Relaxed structures: R-3m AgScO2(0001) on Pmc21 AlInN2(010) [wurtzite (10-10)]

2 cells of AgScO2(0001) on 1 of AlInN2(010), with [11-20] along [100]; the film is strained by +2.8% and −3.1% in the plane and +0.3% along its normal. The learned potential PET-MAD placed the film on the substrate, for up to three pairs of terminations. DFT then relaxed up to 6 Å on each side of the interface, with the rest of the substrate held and the rest of the film rigid, and the same atoms of each slab alone.

The interface (6 Ag, 8 Al, 8 In, 16 N, 12 O and 6 Sc atoms), relaxed in r2SCAN+rVV10:
56
Lattice="3.288 0 0 0 5.3682 0 0 0 53.76" pbc="T T F"
N 3.288 3.134 6.827
In 3.286 5.17 6.986
Al 1.645 2.661 7.61
N 1.642 0.783 7.849
N 1.643 3.475 9.375
Al 1.644 5.346 9.59
N 3.287 0.509 10.406
In 3.287 2.694 10.47
In 0 5.364 12.5
N 0 3.183 12.58
Al 1.644 2.673 13.443
N 1.644 0.796 13.596
N 1.644 3.481 15.14
Al 1.644 5.357 15.292
N 0 0.499 16.156
In 0 2.68 16.235
N 0 3.183 18.342
In 0 5.364 18.263
Al 1.644 2.673 19.206
N 1.644 0.796 19.358
N 1.644 3.481 20.902
Al 1.644 5.357 21.054
N 0 0.499 21.918
In 0 2.68 21.997
In 0.002 0.005 24.026
N 0.002 3.195 24.099
Al 1.646 2.678 24.958
N 1.646 0.804 25.109
N 1.647 3.499 26.658
Al 1.647 0.025 26.833
N 0.003 0.562 27.651
In 0.003 2.695 27.773
Ag 0.006 4.825 29.449
O 1.656 0.731 31.016
O 0.011 3.483 31.034
Sc 0.012 1.644 31.988
Sc 1.655 4.348 32.165
O 1.655 2.506 33.086
O 0.011 5.232 33.111
Ag 1.656 2.552 35.17
Ag 0.012 5.236 35.17
O 1.656 2.572 37.239
O 0.012 5.256 37.239
Sc 1.656 0.762 38.273
Sc 0.012 3.446 38.273
O 0.012 1.637 39.307
O 1.656 4.322 39.307
Ag 0.012 1.658 41.377
Ag 1.656 4.342 41.377
O 0.014 1.647 43.43
O 1.66 4.385 43.441
Sc 1.658 2.563 44.407
Sc 0.017 5.212 44.513
O 1.659 0.758 45.54
O 0.015 3.416 45.46
Ag 0.016 1.705 46.935

The strained slab of R-3m AgScO2(0001) alone (6 Ag, 12 O and 6 Sc atoms), relaxed in r2SCAN+rVV10:
24
Lattice="3.288 0 0 0 5.3682 0 0 0 30.72" pbc="T T F"
Ag 0.011 5.207 6.658
O 1.655 0.797 8.063
O 0.011 3.528 8.162
Sc 0.011 1.726 9.098
Sc 1.655 4.372 9.235
O 1.655 2.541 10.179
O 0.011 5.295 10.196
Ag 1.655 2.584 12.256
Ag 0.011 5.268 12.256
O 1.655 2.603 14.326
O 0.011 5.288 14.326
Sc 1.655 0.793 15.359
Sc 0.011 3.478 15.359
O 0.011 1.669 16.393
O 1.655 4.353 16.393
Ag 0.011 1.689 18.463
Ag 1.655 4.373 18.463
O 0.013 1.678 20.517
O 1.659 4.416 20.528
Sc 1.657 2.595 21.494
Sc 0.016 5.244 21.599
O 0.013 3.447 22.547
O 1.658 0.79 22.627
Ag 0.015 1.737 24.021
